Relaxed structures from a DFT study of interstitial H at the 1/2⟨110⟩ edge dislocation in Pd (Fm-3m)

They can include metastable forms and reference structures, such as a clean host or a free molecule. Learned potentials proposed many of the starting structures, and made any amorphous part.

The defect in the dipole's cell (HPd744), relaxed in PBEsol with the first 502 atoms held:
745
Lattice="42.7653 0 0 0.0709 26.8455 2.3746 0 0 9.4982" pbc="T T T"
Pd 19.952 1.072 0.744
Pd 17.099 1.223 0.717
Pd 2.759 1.301 0.702
Pd 5.615 1.403 0.681
Pd 8.49 1.445 0.675
Pd 11.375 1.429 0.677
Pd 14.242 1.353 0.69
Pd 28.56 7.422 0.691
Pd 31.296 7.415 0.692
Pd 34.032 7.45 0.688
Pd 25.825 7.469 0.686
Pd 36.768 7.527 0.678
Pd 23.094 7.56 0.677
Pd 17.703 7.836 0.699
Pd 2.09 7.926 0.721
Pd 25.638 0.809 0.789
Pd 22.799 0.926 0.769
Pd 15.075 7.994 0.783
Pd 4.701 8.055 0.832
Pd 12.482 8.064 0.921
Pd 9.889 8.043 1.013
Pd 7.291 8.064 0.969
Pd 1.243 3.424 1.444
Pd 15.761 3.484 1.424
Pd 4.111 3.552 1.403
Pd 7.01 3.616 1.367
Pd 9.948 3.619 1.358
Pd 12.875 3.589 1.381
Pd 27.099 2.981 1.532
Pd 24.288 3.066 1.517
Pd 21.464 3.19 1.493
Pd 18.623 3.336 1.463
Pd 41.16 3.28 1.475
Pd 27.237 9.691 1.487
Pd 29.941 9.666 1.484
Pd 32.646 9.678 1.485
Pd 24.538 9.759 1.493
Pd 21.853 9.876 1.502
Pd 19.187 10.027 1.525
Pd 40.721 9.968 1.505
Pd 0.616 10.122 1.538
Pd 24.655 16.544 1.531
Pd 16.535 10.191 1.566
Pd 3.267 10.27 1.586
Pd 5.924 10.349 1.65
Pd 13.882 10.313 1.624
Pd 22.004 16.691 1.582
Pd 19.348 16.853 1.617
Pd 16.674 16.993 1.633
Pd 5.872 17.128 1.643
Pd 11.281 17.143 1.644
Pd 13.982 17.092 1.639
Pd 8.577 17.154 1.645
Pd 11.226 10.348 1.686
Pd 8.577 10.352 1.699
Pd 8.475 5.786 1.98
Pd 11.438 5.781 2
Pd 14.426 5.729 2.107
Pd 5.493 5.775 2.059
Pd 39.642 5.413 2.242
Pd 20.17 5.457 2.229
Pd 42.453 5.544 2.21
Pd 17.334 5.599 2.187
Pd 2.546 5.68 2.16
Pd 25.754 5.236 2.28
Pd 28.529 5.183 2.29
Pd 31.3 5.176 2.292
Pd 34.073 5.216 2.284
Pd 22.97 5.331 2.259
Pd 36.852 5.298 2.267
Pd 28.608 11.935 2.284
Pd 25.925 11.978 2.299
Pd 23.247 12.076 2.317
Pd 20.579 12.222 2.337
Pd 4.317 26.004 2.342
Pd 12.827 26.043 2.337
Pd 7.152 26.075 2.332
Pd 9.99 26.089 2.332
Pd 17.918 12.384 2.362
Pd 1.894 12.47 2.375
Pd 15.253 12.525 2.39
Pd 4.564 12.58 2.404
Pd 7.238 12.622 2.434
Pd 9.909 12.623 2.443
Pd 12.581 12.602 2.422
Pd 23.479 18.884 2.389
Pd 20.831 19.043 2.447
Pd 4.473 19.346 2.444
Pd 15.414 19.299 2.449
Pd 7.209 19.397 2.438
Pd 9.945 19.406 2.438
Pd 12.681 19.374 2.441
Pd 24.215 25.512 2.43
Pd 21.361 25.654 2.402
Pd 18.509 25.806 2.376
Pd 15.665 25.943 2.352
Pd 18.136 19.185 2.457
Pd 9.933 1.444 3.05
Pd 21.734 7.62 3.048
Pd 38.132 7.58 3.047
Pd 40.849 7.706 3.042
Pd 21.376 0.997 3.132
Pd 18.526 1.148 3.105
Pd 1.333 1.235 3.09
Pd 15.671 1.293 3.078
Pd 4.186 1.359 3.065
Pd 7.05 1.432 3.051
Pd 12.811 1.399 3.056
Pd 27.192 7.44 3.064
Pd 29.928 7.414 3.066
Pd 32.664 7.428 3.065
Pd 24.458 7.51 3.056
Pd 35.4 7.484 3.058
Pd 0.767 7.849 3.065
Pd 19.036 7.759 3.056
Pd 16.382 7.917 3.107
Pd 3.401 8 3.143
Pd 24.613 14.282 3.111
Pd 21.947 14.417 3.14
Pd 27.057 0.769 3.169
Pd 24.219 0.863 3.154
Pd 13.777 8.047 3.224
Pd 19.286 14.579 3.166
Pd 16.62 14.729 3.186
Pd 3.207 14.797 3.197
Pd 13.942 14.833 3.203
Pd 5.89 14.87 3.212
Pd 8.575 14.893 3.223
Pd 11.259 14.882 3.219
Pd 16.91 21.475 3.249
Pd 5.805 21.612 3.218
Pd 8.577 21.646 3.212
Pd 11.348 21.633 3.215
Pd 14.124 21.575 3.226
Pd 5.997 8.076 3.279
Pd 22.554 21.204 3.323
Pd 19.713 21.346 3.279
Pd 8.589 8.047 3.383
Pd 11.187 8.053 3.356
Pd 8.476 3.621 3.733
Pd 11.417 3.611 3.74
Pd 17.194 3.412 3.819
Pd 42.581 3.352 3.835
Pd 2.674 3.493 3.799
Pd 14.322 3.546 3.776
Pd 5.555 3.595 3.758
Pd 25.695 3.018 3.901
Pd 28.502 2.957 3.91
Pd 22.878 3.124 3.88
Pd 20.046 3.261 3.853
Pd 25.887 9.719 3.865
Pd 28.589 9.673 3.86
Pd 31.293 9.667 3.858
Pd 33.998 9.699 3.861
Pd 23.193 9.812 3.871
Pd 20.518 9.949 3.886
Pd 39.384 9.897 3.871
Pd 42.053 10.044 3.894
Pd 17.86 10.109 3.918
Pd 1.941 10.2 3.935
Pd 23.329 16.611 3.933
Pd 4.595 10.321 3.991
Pd 12.553 10.34 4.032
Pd 15.209 10.262 3.968
Pd 20.678 16.774 3.976
Pd 18.014 16.927 4.001
Pd 15.33 17.049 4.011
Pd 4.52 17.098 4.015
Pd 7.224 17.146 4.019
Pd 12.632 17.124 4.016
Pd 9.929 17.153 4.02
Pd 21.264 23.466 4.046
Pd 18.42 23.614 4.015
Pd 15.594 23.741 3.99
Pd 4.367 23.796 3.978
Pd 12.782 23.831 3.973
Pd 7.174 23.86 3.968
Pd 9.977 23.872 3.967
Pd 9.901 10.349 4.076
Pd 7.252 10.355 4.055
Pd 24.128 23.321 4.086
Pd 6.989 5.788 4.382
Pd 9.954 5.783 4.352
Pd 12.933 5.767 4.423
Pd 4.006 5.738 4.491
Pd 15.892 5.67 4.529
Pd 24.363 5.279 4.645
Pd 21.572 5.391 4.62
Pd 38.245 5.352 4.63
Pd 18.758 5.527 4.585
Pd 41.043 5.477 4.601
Pd 1.108 5.613 4.563
Pd 27.142 5.204 4.661
Pd 29.914 5.174 4.666
Pd 32.686 5.19 4.664
Pd 35.461 5.252 4.652
Pd 24.585 12.019 4.683
Pd 27.267 11.95 4.665
Pd 21.912 12.145 4.7
Pd 19.249 12.303 4.723
Pd 0.562 12.397 4.736
Pd 24.784 18.811 4.709
Pd 17.086 25.878 4.738
Pd 2.899 25.951 4.726
Pd 5.735 26.046 4.71
Pd 14.246 25.999 4.718
Pd 8.571 26.089 4.706
Pd 11.409 26.073 4.708
Pd 3.228 12.533 4.763
Pd 16.587 12.46 4.75
Pd 5.901 12.609 4.794
Pd 8.574 12.625 4.817
Pd 11.244 12.617 4.81
Pd 13.917 12.572 4.78
Pd 22.162 18.965 4.8
Pd 19.489 19.117 4.83
Pd 16.778 19.246 4.829
Pd 14.048 19.342 4.819
Pd 5.841 19.377 4.815
Pd 8.577 19.406 4.812
Pd 11.313 19.395 4.813
Pd 25.645 25.455 4.817
Pd 22.787 25.58 4.791
Pd 19.934 25.73 4.764
Pd 5.615 1.403 5.43
Pd 8.49 1.445 5.424
Pd 11.375 1.429 5.426
Pd 14.242 1.353 5.44
Pd 28.56 7.422 5.44
Pd 31.296 7.415 5.441
Pd 34.032 7.45 5.437
Pd 25.825 7.469 5.435
Pd 36.768 7.527 5.427
Pd 23.094 7.56 5.426
Pd 39.493 7.641 5.417
Pd 20.381 7.686 5.423
Pd 17.703 7.836 5.448
Pd 42.196 7.776 5.423
Pd 25.638 0.809 5.538
Pd 22.799 0.926 5.518
Pd 19.952 1.072 5.493
Pd 17.099 1.223 5.466
Pd 2.759 1.301 5.452
Pd 2.09 7.926 5.47
Pd 15.075 7.994 5.532
Pd 25.949 14.239 5.47
Pd 23.279 14.343 5.501
Pd 20.617 14.498 5.528
Pd 4.701 8.055 5.581
Pd 17.954 14.658 5.551
Pd 4.548 14.841 5.579
Pd 15.282 14.788 5.569
Pd 7.233 14.886 5.593
Pd 9.917 14.891 5.597
Pd 12.601 14.864 5.586
Pd 18.308 21.413 5.638
Pd 15.515 21.529 5.611
Pd 4.417 21.579 5.599
Pd 7.191 21.635 5.588
Pd 9.963 21.645 5.587
Pd 12.735 21.609 5.594
Pd 7.291 8.064 5.718
Pd 12.482 8.064 5.67
Pd 24 21.135 5.733
Pd 21.126 21.276 5.673
Pd 9.889 8.043 5.763
Pd 7.01 3.616 6.116
Pd 9.948 3.619 6.107
Pd 12.875 3.589 6.13
Pd 21.464 3.19 6.242
Pd 18.623 3.336 6.212
Pd 41.16 3.28 6.225
Pd 1.243 3.424 6.193
Pd 15.761 3.484 6.173
Pd 4.111 3.552 6.153
Pd 27.237 9.691 6.236
Pd 29.941 9.666 6.233
Pd 32.646 9.678 6.234
Pd 24.538 9.759 6.242
Pd 27.099 2.981 6.281
Pd 24.288 3.066 6.266
Pd 21.853 9.876 6.251
Pd 19.187 10.027 6.274
Pd 40.721 9.968 6.254
Pd 0.616 10.122 6.287
Pd 16.535 10.191 6.316
Pd 3.267 10.27 6.336
Pd 24.655 16.544 6.28
Pd 22.004 16.691 6.331
Pd 5.771 23.834 6.346
Pd 8.575 23.873 6.341
Pd 11.379 23.858 6.343
Pd 5.924 10.349 6.399
Pd 11.226 10.348 6.435
Pd 13.882 10.313 6.373
Pd 8.577 10.352 6.448
Pd 19.348 16.853 6.366
Pd 16.674 16.993 6.382
Pd 5.872 17.128 6.392
Pd 11.281 17.143 6.393
Pd 13.982 17.092 6.388
Pd 8.577 17.154 6.395
Pd 22.693 23.391 6.439
Pd 19.839 23.541 6.404
Pd 17.005 23.681 6.376
Pd 14.187 23.792 6.355
Pd 8.475 5.786 6.729
Pd 11.438 5.781 6.749
Pd 5.493 5.775 6.808
Pd 17.334 5.599 6.937
Pd 2.546 5.68 6.909
Pd 14.426 5.729 6.856
Pd 25.754 5.236 7.029
Pd 28.529 5.183 7.039
Pd 31.3 5.176 7.041
Pd 34.073 5.216 7.034
Pd 22.97 5.331 7.008
Pd 36.852 5.298 7.016
Pd 39.642 5.413 6.991
Pd 20.17 5.457 6.978
Pd 42.453 5.544 6.959
Pd 28.608 11.935 7.033
Pd 25.925 11.978 7.048
Pd 23.247 12.076 7.066
Pd 20.579 12.222 7.086
Pd 17.918 12.384 7.111
Pd 1.894 12.47 7.124
Pd 15.253 12.525 7.139
Pd 23.479 18.884 7.138
Pd 18.509 25.806 7.125
Pd 15.665 25.943 7.102
Pd 4.317 26.004 7.091
Pd 12.827 26.043 7.086
Pd 7.152 26.075 7.082
Pd 9.99 26.089 7.081
Pd 4.564 12.58 7.153
Pd 7.238 12.622 7.183
Pd 9.909 12.623 7.192
Pd 12.581 12.602 7.171
Pd 20.831 19.043 7.196
Pd 18.136 19.185 7.206
Pd 4.473 19.346 7.193
Pd 15.414 19.299 7.198
Pd 7.209 19.397 7.187
Pd 9.945 19.406 7.187
Pd 12.681 19.374 7.19
Pd 24.215 25.512 7.179
Pd 21.361 25.654 7.152
Pd 1.333 1.235 7.839
Pd 15.671 1.293 7.827
Pd 4.186 1.359 7.814
Pd 7.05 1.432 7.799
Pd 9.933 1.444 7.799
Pd 12.811 1.399 7.805
Pd 27.192 7.44 7.813
Pd 29.928 7.414 7.815
Pd 32.664 7.428 7.814
Pd 24.458 7.51 7.805
Pd 35.4 7.484 7.807
Pd 21.734 7.62 7.797
Pd 38.132 7.58 7.796
Pd 40.849 7.706 7.791
Pd 0.767 7.849 7.814
Pd 19.036 7.759 7.804
Pd 27.057 0.769 7.918
Pd 24.219 0.863 7.903
Pd 21.376 0.997 7.88
Pd 18.526 1.148 7.854
Pd 16.382 7.917 7.856
Pd 3.401 8 7.892
Pd 24.613 14.282 7.861
Pd 21.947 14.417 7.889
Pd 19.286 14.579 7.915
Pd 16.62 14.729 7.935
Pd 3.207 14.797 7.946
Pd 13.777 8.047 7.973
Pd 5.997 8.076 8.028
Pd 13.942 14.833 7.953
Pd 5.89 14.87 7.961
Pd 8.575 14.893 7.972
Pd 11.259 14.883 7.968
Pd 19.713 21.346 8.029
Pd 16.91 21.475 7.998
Pd 5.805 21.612 7.967
Pd 8.577 21.646 7.961
Pd 11.348 21.633 7.964
Pd 14.124 21.575 7.975
Pd 8.589 8.047 8.132
Pd 11.187 8.053 8.105
Pd 22.554 21.204 8.073
Pd 2.674 3.493 8.548
Pd 14.322 3.546 8.525
Pd 5.555 3.595 8.507
Pd 8.476 3.621 8.482
Pd 11.417 3.611 8.489
Pd 22.878 3.124 8.629
Pd 20.046 3.261 8.602
Pd 17.194 3.412 8.568
Pd 42.581 3.352 8.584
Pd 25.887 9.719 8.614
Pd 28.589 9.673 8.609
Pd 31.293 9.667 8.607
Pd 33.998 9.699 8.61
Pd 23.193 9.812 8.62
Pd 20.518 9.949 8.635
Pd 39.384 9.897 8.62
Pd 42.053 10.044 8.642
Pd 25.695 3.018 8.65
Pd 28.502 2.957 8.659
Pd 17.86 10.109 8.667
Pd 1.941 10.2 8.684
Pd 4.595 10.321 8.74
Pd 15.209 10.262 8.717
Pd 23.329 16.611 8.682
Pd 20.678 16.774 8.725
Pd 18.014 16.927 8.75
Pd 15.594 23.741 8.739
Pd 4.367 23.796 8.727
Pd 12.782 23.831 8.722
Pd 7.174 23.86 8.717
Pd 9.977 23.872 8.716
Pd 9.901 10.349 8.825
Pd 12.553 10.34 8.781
Pd 7.252 10.355 8.804
Pd 15.33 17.049 8.76
Pd 4.52 17.098 8.764
Pd 7.224 17.146 8.768
Pd 12.632 17.124 8.765
Pd 9.929 17.153 8.769
Pd 24.128 23.321 8.835
Pd 21.264 23.466 8.795
Pd 18.42 23.614 8.764
Pd 6.989 5.788 9.131
Pd 9.954 5.783 9.101
Pd 4.006 5.738 9.24
Pd 12.933 5.767 9.172
Pd 18.758 5.527 9.334
Pd 1.108 5.613 9.312
Pd 15.892 5.67 9.278
Pd 27.142 5.204 9.41
Pd 29.914 5.174 9.415
Pd 32.686 5.19 9.413
Pd 24.363 5.279 9.394
Pd 35.461 5.252 9.401
Pd 21.572 5.391 9.368
Pd 38.245 5.352 9.379
Pd 41.043 5.477 9.35
Pd 24.585 12.02 9.431
Pd 27.267 11.95 9.414
Pd 21.912 12.145 9.449
Pd 19.249 12.303 9.472
Pd 0.562 12.397 9.485
Pd 3.228 12.533 9.512
Pd 16.587 12.46 9.499
Pd 5.901 12.609 9.543
Pd 13.917 12.572 9.529
Pd 24.784 18.811 9.458
Pd 22.162 18.965 9.549
Pd 22.787 25.58 9.54
Pd 19.934 25.73 9.513
Pd 17.086 25.878 9.487
Pd 2.899 25.951 9.474
Pd 5.735 26.046 9.459
Pd 14.246 25.999 9.467
Pd 8.571 26.089 9.455
Pd 11.409 26.073 9.457
Pd 8.574 12.625 9.566
Pd 11.244 12.617 9.559
Pd 19.489 19.117 9.579
Pd 16.778 19.246 9.578
Pd 14.048 19.342 9.568
Pd 5.841 19.377 9.564
Pd 8.577 19.406 9.561
Pd 11.313 19.395 9.562
Pd 25.645 25.455 9.565
Pd 39.493 7.641 10.166
Pd 20.381 7.686 10.172
Pd 42.196 7.776 10.172
Pd 25.949 14.239 10.219
Pd 23.279 14.343 10.25
Pd 20.617 14.498 10.277
Pd 17.954 14.658 10.3
Pd 4.548 14.841 10.328
Pd 15.282 14.788 10.318
Pd 7.233 14.886 10.342
Pd 9.917 14.891 10.346
Pd 12.601 14.864 10.335
Pd 4.417 21.579 10.348
Pd 7.191 21.635 10.337
Pd 9.963 21.645 10.336
Pd 12.735 21.609 10.343
Pd 21.126 21.276 10.422
Pd 18.308 21.413 10.386
Pd 15.515 21.529 10.36
Pd 24 21.135 10.482
Pd 17.005 23.681 11.125
Pd 5.771 23.834 11.095
Pd 14.187 23.792 11.104
Pd 8.575 23.873 11.09
Pd 11.379 23.858 11.092
Pd 22.693 23.391 11.188
Pd 19.839 23.541 11.153
Pd 42.672 1.163 0.728
Pd 28.476 0.743 0.797
Pd 31.313 0.735 0.796
Pd 34.149 0.781 0.789
Pd 36.984 0.881 0.772
Pd 39.826 1.017 0.751
Pd 29.904 2.948 1.536
Pd 32.708 2.965 1.534
Pd 35.515 3.034 1.522
Pd 38.33 3.144 1.501
Pd 35.349 9.729 1.488
Pd 38.044 9.829 1.492
Pd 27.312 16.472 1.467
Pd 35.271 16.489 1.516
Pd 37.929 16.621 1.572
Pd 40.582 16.788 1.611
Pd 0.486 16.936 1.631
Pd 3.172 17.055 1.638
Pd 28.672 18.76 2.144
Pd 31.271 18.767 2.124
Pd 33.862 18.732 2.229
Pd 31.292 11.927 2.281
Pd 33.977 11.953 2.293
Pd 36.66 12.029 2.308
Pd 39.334 12.162 2.324
Pd 41.997 12.318 2.347
Pd 26.082 18.761 2.268
Pd 36.475 18.791 2.365
Pd 39.112 18.98 2.439
Pd 35.696 25.467 2.432
Pd 38.554 25.601 2.407
Pd 41.402 25.745 2.383
Pd 1.48 25.887 2.361
Pd 41.795 19.126 2.459
Pd 1.744 19.251 2.453
Pd 27.074 25.413 2.451
Pd 29.952 25.374 2.454
Pd 32.831 25.393 2.451
H 35.809 20.536 2.686
Pd 38.403 0.945 3.136
Pd 41.249 1.09 3.115
Pd 27.286 14.211 3.079
Pd 29.957 14.194 3.06
Pd 32.628 14.197 3.071
Pd 35.303 14.24 3.103
Pd 37.974 14.355 3.131
Pd 29.891 0.735 3.174
Pd 32.732 0.75 3.169
Pd 35.566 0.824 3.155
Pd 40.636 14.515 3.157
Pd 0.534 14.669 3.18
Pd 3.029 21.534 3.233
Pd 37.394 21.157 3.345
Pd 40.21 21.287 3.287
Pd 0.246 21.42 3.257
Pd 25.467 21.077 3.407
Pd 28.444 21.032 3.51
Pd 31.386 21.032 3.526
Pd 34.287 21.049 3.49
Pd 28.639 16.466 3.815
Pd 31.289 16.466 3.805
Pd 31.307 2.95 3.911
Pd 34.111 2.993 3.904
Pd 36.921 3.085 3.887
Pd 39.742 3.209 3.863
Pd 36.698 9.773 3.865
Pd 25.983 16.496 3.874
Pd 33.943 16.47 3.858
Pd 36.602 16.544 3.925
Pd 39.252 16.709 3.969
Pd 41.913 16.866 3.998
Pd 1.826 17.001 4.01
Pd 41.494 23.555 4.023
Pd 1.554 23.689 3.998
Pd 27.011 23.222 4.129
Pd 32.846 23.222 4.145
Pd 35.767 23.27 4.088
Pd 38.653 23.416 4.056
Pd 29.93 23.202 4.15
Pd 29.972 18.772 4.491
Pd 32.572 18.755 4.541
Pd 27.377 18.749 4.574
Pd 29.951 11.927 4.655
Pd 32.635 11.936 4.66
Pd 35.32 11.985 4.676
Pd 37.999 12.091 4.691
Pd 40.666 12.24 4.709
Pd 35.164 18.757 4.686
Pd 42.825 25.819 4.747
Pd 37.782 18.896 4.794
Pd 40.444 19.056 4.829
Pd 0.383 19.192 4.833
Pd 3.107 19.304 4.823
Pd 28.508 25.388 4.83
Pd 31.383 25.387 4.833
Pd 34.266 25.421 4.816
Pd 37.125 25.527 4.791
Pd 39.982 25.675 4.771
Pd 28.622 14.198 5.441
Pd 31.292 14.193 5.436
Pd 28.474 0.745 5.548
Pd 31.314 0.732 5.546
Pd 34.15 0.779 5.538
Pd 36.984 0.88 5.521
Pd 39.824 1.015 5.5
Pd 42.672 1.163 5.478
Pd 33.966 14.213 5.461
Pd 36.64 14.29 5.494
Pd 39.305 14.435 5.519
Pd 41.967 14.594 5.544
Pd 1.87 14.738 5.563
Pd 41.609 21.356 5.646
Pd 1.637 21.48 5.619
Pd 38.79 21.217 5.685
Pd 26.959 21.043 5.841
Pd 35.88 21.083 5.756
Pd 29.921 21.032 5.906
Pd 32.854 21.032 5.893
Pd 38.33 3.144 6.25
Pd 35.349 9.729 6.237
Pd 38.044 9.829 6.241
Pd 27.312 16.472 6.216
Pd 29.964 16.466 6.176
Pd 32.614 16.463 6.2
Pd 29.905 2.947 6.286
Pd 32.709 2.964 6.283
Pd 35.515 3.034 6.271
Pd 35.273 16.498 6.269
Pd 37.926 16.627 6.324
Pd 40.581 16.79 6.36
Pd 0.485 16.937 6.38
Pd 3.172 17.055 6.387
Pd 37.21 23.333 6.438
Pd 40.072 23.482 6.413
Pd 0.143 23.624 6.386
Pd 2.962 23.747 6.362
Pd 28.466 23.206 6.52
Pd 31.394 23.205 6.527
Pd 34.324 23.221 6.481
Pd 25.566 23.262 6.483
Pd 28.672 18.76 6.893
Pd 31.272 18.767 6.874
Pd 31.292 11.927 7.03
Pd 33.978 11.954 7.042
Pd 33.865 18.741 6.981
Pd 26.082 18.761 7.017
Pd 36.661 12.031 7.058
Pd 39.334 12.164 7.073
Pd 41.997 12.319 7.096
Pd 36.465 18.825 7.118
Pd 41.402 25.745 7.133
Pd 1.48 25.888 7.11
Pd 39.106 18.982 7.19
Pd 41.792 19.126 7.208
Pd 1.743 19.252 7.203
Pd 27.073 25.414 7.201
Pd 29.947 25.379 7.208
Pd 32.835 25.389 7.198
Pd 35.697 25.468 7.175
Pd 38.55 25.596 7.153
Pd 27.286 14.211 7.828
Pd 29.957 14.193 7.809
Pd 32.628 14.197 7.82
Pd 29.896 0.73 7.921
Pd 32.733 0.749 7.918
Pd 35.566 0.825 7.906
Pd 38.403 0.946 7.885
Pd 41.247 1.089 7.863
Pd 35.303 14.243 7.852
Pd 37.974 14.359 7.881
Pd 40.636 14.515 7.906
Pd 0.535 14.669 7.929
Pd 40.204 21.287 8.037
Pd 0.242 21.42 8.006
Pd 3.028 21.534 7.982
Pd 37.352 21.147 8.074
Pd 34.389 21.044 8.179
Pd 25.467 21.077 8.156
Pd 28.446 21.032 8.26
Pd 31.393 21.029 8.282
Pd 36.921 3.085 8.636
Pd 39.743 3.21 8.612
Pd 36.698 9.774 8.614
Pd 25.983 16.495 8.623
Pd 28.638 16.465 8.564
Pd 31.287 16.463 8.554
Pd 33.941 16.468 8.607
Pd 31.306 2.949 8.66
Pd 34.111 2.994 8.653
Pd 36.601 16.555 8.673
Pd 39.253 16.709 8.719
Pd 41.914 16.866 8.747
Pd 1.553 23.689 8.747
Pd 1.827 17.001 8.759
Pd 35.772 23.277 8.83
Pd 38.642 23.407 8.799
Pd 41.491 23.554 8.773
Pd 27.011 23.222 8.879
Pd 29.933 23.2 8.901
Pd 32.874 23.2 8.88
Pd 29.971 18.769 9.24
Pd 27.377 18.748 9.323
Pd 32.57 18.748 9.289
Pd 29.95 11.926 9.404
Pd 32.634 11.935 9.409
Pd 35.32 11.984 9.424
Pd 37.999 12.091 9.439
Pd 35.161 18.758 9.423
Pd 40.667 12.238 9.458
Pd 37.78 18.903 9.533
Pd 37.124 25.53 9.54
Pd 39.976 25.67 9.518
Pd 42.824 25.818 9.496
Pd 40.445 19.055 9.578
Pd 0.383 19.191 9.581
Pd 3.108 19.303 9.572
Pd 28.51 25.387 9.58
Pd 31.397 25.374 9.576
Pd 34.269 25.42 9.565
Pd 28.622 14.198 10.19
Pd 31.292 14.192 10.185
Pd 33.964 14.208 10.209
Pd 36.64 14.289 10.241
Pd 39.307 14.431 10.267
Pd 41.968 14.593 10.293
Pd 1.87 14.737 10.312
Pd 38.792 21.217 10.422
Pd 41.61 21.354 10.395
Pd 1.637 21.48 10.367
Pd 35.895 21.1 10.456
Pd 26.958 21.043 10.589
Pd 32.883 21.028 10.609
Pd 29.922 21.031 10.653
Pd 29.963 16.466 10.925
Pd 32.613 16.458 10.949
Pd 0.142 23.624 11.134
Pd 2.962 23.747 11.11
Pd 34.321 23.229 11.24
Pd 25.566 23.262 11.232
Pd 37.215 23.346 11.192
Pd 40.071 23.481 11.16
Pd 28.468 23.204 11.268
Pd 31.406 23.196 11.268
